Relaxed structures from a DFT study of these cases:
- the reaction Hf(OCH3)* + CH3OH(g) → Hf(OCH3)2* + H* (on O) at a top Hf atom (originally bonded to 6 O) on bare monoclinic HfO2(-111)
- a top Hf atom (originally bonded to 6 O) carrying 1 OCH3 (the surface has 1 H on its O atoms) on bare monoclinic HfO2(-111)
- a top Hf atom (originally bonded to 6 O) carrying 2 OCH3 (the surface has 2 H on its O atoms) on bare monoclinic HfO2(-111)

They can include metastable forms and reference structures, such as a clean host or a free molecule. Learned potentials proposed many of the starting structures, and made any amorphous part.

A slab (C2H8Hf36O74), relaxed in r2SCAN+rVV10 with the first 36 atoms held:
120
Lattice="11.8704 0 0 -4.9449 11.0328 0 0 0 27.5" pbc="T T F"
O 7.925 3.174 6
O 2.319 6.852 6
O -3.286 10.529 6
O 10.59 0.415 6.448
O 4.985 4.093 6.448
O -0.62 7.771 6.448
O 4.385 0.5 6.553
O -1.22 4.177 6.553
O 5.045 7.855 6.553
O 8.164 0.628 6.949
Hf 9.442 2.306 6.904
O 2.559 4.306 6.949
Hf 3.837 5.984 6.904
O -3.046 7.983 6.949
Hf -1.768 9.662 6.904
O 1.771 1.988 7.136
O 8.036 5.665 7.136
O 2.431 9.343 7.136
Hf 3.791 2.556 7.16
Hf -1.815 6.234 7.16
Hf 4.451 9.911 7.16
Hf 6.25 0.095 7.445
Hf 0.579 0.316 7.425
Hf 0.645 3.773 7.445
Hf 6.844 3.994 7.425
Hf 6.91 7.45 7.445
Hf 1.239 7.671 7.425
O 5.826 2.099 7.943
O 0.221 5.776 7.943
O 6.486 9.454 7.943
O -0.571 2.208 8.154
O 5.695 5.886 8.154
O 0.089 9.564 8.154
O 8.513 3.061 8.492
O 2.908 6.738 8.492
O -2.697 10.416 8.492
O 3.733 2.903 9.133
O -1.875 6.549 9.127
O 4.397 10.244 9.125
O 6.638 0.19 9.494
O 1.034 3.855 9.514
O 7.298 7.531 9.5
O 0.234 0.28 9.741
O 6.498 3.952 9.733
O 0.872 7.613 9.727
Hf 5.481 2.034 10.019
Hf -0.096 5.696 10.044
Hf 6.146 9.38 10.025
O 4.215 0.43 10.176
O -1.378 4.096 10.24
O 4.877 7.786 10.208
Hf -0.289 2.256 10.345
Hf 5.962 5.936 10.307
Hf 0.378 9.598 10.264
Hf 8.546 3.52 10.482
Hf 2.913 7.2 10.493
Hf -2.667 10.889 10.477
O 9.635 1.675 10.569
O 4.039 5.35 10.554
O -1.564 9.025 10.575
Hf 8.369 0.081 10.726
Hf -2.834 7.444 10.717
Hf 2.761 3.793 10.773
O 2.417 9.186 11.013
O 1.792 1.837 11.051
O 8.021 5.5 11.063
O 7.23 1.944 11.281
O 1.622 5.605 11.304
O -3.991 9.289 11.267
O 4.526 2.885 11.627
O -1.126 6.534 11.613
O 5.192 10.259 11.619
O 6.003 6.375 12.347
O 0.408 10.121 12.258
O -0.251 2.61 12.39
O 3.278 7.25 12.574
O -2.39 10.924 12.602
O 8.845 3.598 12.65
O -3.201 7.369 12.792
O 3.059 11.015 12.78
O 2.413 3.675 12.86
Hf 1.479 1.715 13.223
Hf 7.714 5.414 13.214
Hf 7.651 1.977 13.334
Hf 2.079 9.136 13.286
Hf -3.631 9.334 13.325
O 0.845 7.493 13.358
Hf 2.051 5.715 13.489
Hf 4.513 3.171 13.584
Hf -1.124 6.949 13.558
Hf 5.149 10.586 13.581
O 0.256 0.09 13.713
O 6.556 3.776 13.725
O 6.351 8.749 13.848
O 5.75 1.429 13.855
Hf 4.879 7.162 13.92
Hf -0.511 10.806 13.866
O 4.114 5.124 13.999
O 0.108 5.192 13.983
O 9.515 1.501 14.112
Hf -1.287 3.566 14.066
O -2.365 5.461 14.228
O -1.743 8.951 14.201
O 3.287 1.639 14.316
O 3.932 9.104 14.28
O 0.522 2.625 14.839
O 0.981 9.871 14.757
O 6.599 6.266 14.908
O 2.904 6.787 15.163
H 6.406 5.54 15.511
H 2.465 7.527 15.599
O 9.976 3.456 15.929
C 0.932 2.76 16.19
H 1.904 2.283 16.331
H 1.016 3.822 16.451
H 9.345 5.276 16.679
H 0.191 2.303 16.849
C 9.678 4.282 17.01
H 8.883 3.837 17.621
H -1.315 4.415 17.657

A slab (C2H8Hf36O74), relaxed in r2SCAN+rVV10 with the first 36 atoms held:
120
Lattice="11.8704 0 0 -4.9449 11.0328 0 0 0 27.5" pbc="T T F"
O 7.925 3.174 6
O 2.319 6.852 6
O -3.286 10.529 6
O 10.59 0.415 6.448
O 4.985 4.093 6.448
O -0.62 7.771 6.448
O 4.385 0.5 6.553
O -1.22 4.177 6.553
O 5.045 7.855 6.553
O 8.164 0.628 6.949
Hf 9.442 2.306 6.904
O 2.559 4.306 6.949
Hf 3.837 5.984 6.904
O -3.046 7.983 6.949
Hf -1.768 9.662 6.904
O 1.771 1.988 7.136
O 8.036 5.665 7.136
O 2.431 9.343 7.136
Hf 3.791 2.556 7.16
Hf -1.815 6.234 7.16
Hf 4.451 9.911 7.16
Hf 6.25 0.095 7.445
Hf 0.579 0.316 7.425
Hf 0.645 3.773 7.445
Hf 6.844 3.994 7.425
Hf 6.91 7.45 7.445
Hf 1.239 7.671 7.425
O 5.826 2.099 7.943
O 0.221 5.776 7.943
O 6.486 9.454 7.943
O -0.571 2.208 8.154
O 5.695 5.886 8.154
O 0.089 9.564 8.154
O 8.513 3.061 8.492
O 2.908 6.738 8.492
O -2.697 10.416 8.492
O 3.732 2.921 9.12
O -1.865 6.583 9.126
O 4.397 10.258 9.132
O 6.644 0.183 9.493
O 1.037 3.857 9.502
O 7.302 7.538 9.502
O 0.235 0.279 9.73
O 6.49 3.958 9.736
O 0.886 7.631 9.73
Hf 5.496 2.029 10.022
Hf -0.096 5.702 10.037
Hf 6.142 9.383 10.023
O 4.209 0.424 10.126
O -1.386 4.109 10.18
O 4.878 7.785 10.194
Hf -0.298 2.264 10.291
Hf 5.977 5.943 10.337
Hf 0.379 9.611 10.267
Hf 8.522 3.532 10.474
Hf 2.92 7.212 10.497
Hf -2.661 10.894 10.474
O 9.655 1.683 10.576
O 4.059 5.346 10.604
O -1.554 9.034 10.615
Hf 2.757 3.796 10.749
Hf -2.837 7.44 10.729
Hf 8.367 0.111 10.754
O 2.425 9.208 11.048
O 1.746 1.841 11.063
O 8.034 5.518 11.067
O 7.24 1.933 11.263
O 1.632 5.62 11.288
O -3.986 9.29 11.276
O 4.413 2.763 11.589
O -1.115 6.529 11.612
O 5.197 10.257 11.629
O -0.229 2.764 12.348
O 0.451 10.227 12.257
O 6.065 6.495 12.36
O 8.933 3.607 12.563
O 3.307 7.271 12.573
O -2.364 10.954 12.592
O 8.054 0.064 12.842
O -3.166 7.368 12.827
O 2.418 3.698 12.859
O 6.429 3.837 13.094
Hf 1.515 1.743 13.217
Hf 7.746 5.376 13.265
Hf 2.11 9.182 13.288
Hf -3.596 9.348 13.322
Hf 7.661 2.071 13.417
O 0.874 7.533 13.353
Hf 4.51 3.217 13.513
Hf 2.074 5.742 13.483
Hf -1.086 6.962 13.547
Hf 5.189 10.604 13.582
O 0.292 0.133 13.666
Hf -1.291 3.537 13.868
O 0.151 5.184 13.935
Hf 4.914 7.182 13.906
O 6.402 8.798 13.932
Hf -0.488 10.852 13.873
O 5.782 1.549 14.001
O 4.136 5.148 13.996
O 9.692 1.543 14.121
O -2.26 5.45 14.241
O -1.701 9.001 14.193
O 3.275 1.653 14.311
O 3.96 9.117 14.272
O 1.006 9.917 14.758
O 0.397 2.61 14.87
O 6.612 6.197 14.904
O 8.19 3.474 14.953
O 2.907 6.799 15.167
H 6.464 5.582 15.628
H 2.459 7.54 15.591
C 0.413 1.987 16.142
H -0.344 1.196 16.197
H 1.397 1.549 16.335
C 7.889 3.476 16.322
H 6.801 3.471 16.495
H 8.297 2.589 16.825
H 8.312 4.368 16.802
H 0.211 2.725 16.925

A slab (C2H8Hf36O74), relaxed in r2SCAN+rVV10 with the first 36 atoms held:
120
Lattice="11.8704 0 0 -4.9449 11.0328 0 0 0 27.5" pbc="T T F"
O 7.925 3.174 6
O 2.319 6.852 6
O -3.286 10.529 6
O 10.59 0.415 6.448
O 4.985 4.093 6.448
O -0.62 7.771 6.448
O 4.385 0.5 6.553
O -1.22 4.177 6.553
O 5.045 7.855 6.553
O 8.164 0.628 6.949
Hf 9.442 2.306 6.904
O 2.559 4.306 6.949
Hf 3.837 5.984 6.904
O -3.046 7.983 6.949
Hf -1.768 9.662 6.904
O 1.771 1.988 7.136
O 8.036 5.665 7.136
O 2.431 9.343 7.136
Hf 3.791 2.556 7.16
Hf -1.815 6.234 7.16
Hf 4.451 9.911 7.16
Hf 6.25 0.095 7.445
Hf 0.579 0.316 7.425
Hf 0.645 3.773 7.445
Hf 6.844 3.994 7.425
Hf 6.91 7.45 7.445
Hf 1.239 7.671 7.425
O 5.826 2.099 7.943
O 0.221 5.776 7.943
O 6.486 9.454 7.943
O -0.571 2.208 8.154
O 5.695 5.886 8.154
O 0.089 9.564 8.154
O 8.513 3.061 8.492
O 2.908 6.738 8.492
O -2.697 10.416 8.492
O 3.743 2.909 9.114
O -1.874 6.587 9.132
O 4.394 10.26 9.135
O 6.643 0.173 9.505
O 1.032 3.865 9.492
O 7.307 7.546 9.506
O 0.22 0.268 9.732
O 6.483 3.947 9.731
O 0.903 7.647 9.733
Hf 5.501 2.014 10.033
Hf -0.126 5.716 10.01
Hf 6.16 9.383 10.041
O 4.211 0.418 10.162
O -1.389 4.111 10.181
O 4.878 7.784 10.158
Hf -0.303 2.263 10.282
Hf 6.003 5.927 10.297
Hf 0.356 9.621 10.313
Hf 8.517 3.55 10.491
Hf 2.95 7.224 10.476
Hf -2.684 10.863 10.47
O 9.655 1.675 10.582
O 4.063 5.352 10.627
O -1.566 9.029 10.579
Hf 2.775 3.775 10.696
Hf 8.372 0.115 10.755
Hf -2.865 7.448 10.794
O 1.743 1.839 11.024
O 8.043 5.521 11.046
O 2.426 9.202 11.083
O 7.231 1.927 11.27
O 1.63 5.631 11.255
O -3.978 9.296 11.316
O 4.419 2.769 11.598
O -1.076 6.568 11.609
O 5.147 10.206 11.639
O -0.228 2.772 12.327
O 6.077 6.548 12.274
O 0.434 10.134 12.356
O 8.924 3.566 12.563
O 3.27 7.293 12.602
O -2.321 10.985 12.562
O 2.437 3.702 12.784
O 8.033 0.052 12.873
O -3.189 7.36 12.886
O 6.375 3.867 13.063
Hf 1.492 1.754 13.164
Hf 2.162 9.113 13.227
Hf 2.038 5.687 13.302
Hf 7.608 2.083 13.412
Hf 7.71 5.416 13.408
O 0.24 0.174 13.467
Hf 4.489 3.292 13.525
Hf -1.046 6.893 13.549
Hf -3.504 9.402 13.48
Hf 5.174 10.604 13.584
O 0.978 7.488 13.662
Hf -1.323 3.505 13.852
O 0.173 5.101 13.853
Hf 5.141 7.194 13.861
O -1.444 8.858 13.897
Hf -0.692 10.87 13.929
O 5.729 1.563 14.03
O 6.431 8.877 13.982
O 9.664 1.533 14.152
O 3.897 5.289 14.184
O 3.26 1.757 14.259
O -2.233 5.413 14.281
O 3.933 9.066 14.318
O 0.388 2.579 14.846
O 6.561 6.188 14.801
O 8.11 3.494 14.928
O 1.028 9.974 14.903
O -2.584 10.436 15.176
H 1.532 10.532 15.501
H 1.93 0.145 15.609
H -0.027 0.992 16.122
C 0.392 2.008 16.135
C 7.715 3.571 16.277
H 6.625 3.661 16.366
H 1.415 1.973 16.529
H 8.155 4.46 16.742
H -0.206 2.606 16.83
H 8.04 2.681 16.831
